Relaxed point defects in CuIrO4 (Cmmm)

Each is one defect in a periodic cell, named by the atoms that it adds and removes. Nearby atoms may have rearranged, and its site needn't be the most stable one. Unless it was free, the lattice is the bulk crystal's, which may come from another functional.

One O vacancy (Cu12Ir12O47, net moment 0.2 μB), relaxed in r2SCAN:
71
Lattice="0 0 9.3169 6.2498 -6.3221 3.1056 12.4995 0 6.2113" pbc="T T T"
O 6.279 -4.4 3.122
Cu 3.132 -3.165 3.102
O 6.256 -1.939 3.109
O 3.027 -1.21 3.068
Cu 6.3 0 3.13
O 4.396 -3.143 4.647
O 1.215 0 4.645
O 4.94 0 4.635
Ir 6.252 -3.164 4.661
O 8.108 -3.143 4.671
Ir 3.082 0 4.659
O 7.505 0 4.721
Ir 9.354 0 4.656
O 9.276 -5.112 6.173
O 6.266 -4.402 6.198
O 12.505 -4.383 6.215
Cu 3.131 -3.161 6.211
Cu 9.381 -3.157 6.208
O 6.238 -1.942 6.216
O 12.529 -1.922 6.227
O 3.096 -1.214 6.214
O 9.434 -1.219 6.21
Cu 6.225 0 6.222
Cu 12.463 0 6.199
O 7.574 0 7.743
O 4.396 -3.158 7.769
Ir 6.255 -3.169 7.764
O 8.113 -3.156 7.765
O 10.646 -3.179 7.753
Ir 12.501 -3.158 7.766
O 14.358 -3.18 7.777
O 1.224 0 7.78
Ir 3.092 0 7.77
O 4.969 0 7.786
Ir 9.423 0 7.763
O 11.346 0 7.768
O 9.346 -5.108 9.319
O 15.684 -5.103 9.315
O 6.252 -4.383 9.319
O 12.488 -4.38 9.322
Cu 3.129 -3.161 9.325
Cu 9.381 -3.161 9.317
O 6.254 -1.946 9.313
O 12.516 -1.92 9.304
O 9.418 -1.22 9.321
Cu 6.308 0 9.279
Cu 12.459 0 9.332
O 3.041 -1.211 9.358
O 7.498 0 10.832
Ir 6.266 -3.166 10.872
O 8.118 -3.163 10.871
O 10.646 -3.164 10.875
Ir 12.505 -3.153 10.87
O 14.363 -3.166 10.87
O 4.402 -3.149 10.871
Ir 3.282 0 10.874
O 5.064 0 10.863
Ir 9.354 0 10.88
O 11.186 0 10.947
O 15.668 -5.103 12.427
O 12.504 -4.376 12.419
Cu 9.379 -3.161 12.431
O 12.501 -1.939 12.425
O 9.297 -1.223 12.426
Cu 12.467 0 12.426
O 9.291 -5.111 12.463
O 11.186 0 13.901
O 10.652 -3.173 13.976
Ir 12.515 -3.156 13.978
O 14.368 -3.159 13.977
O 15.546 -5.099 15.532
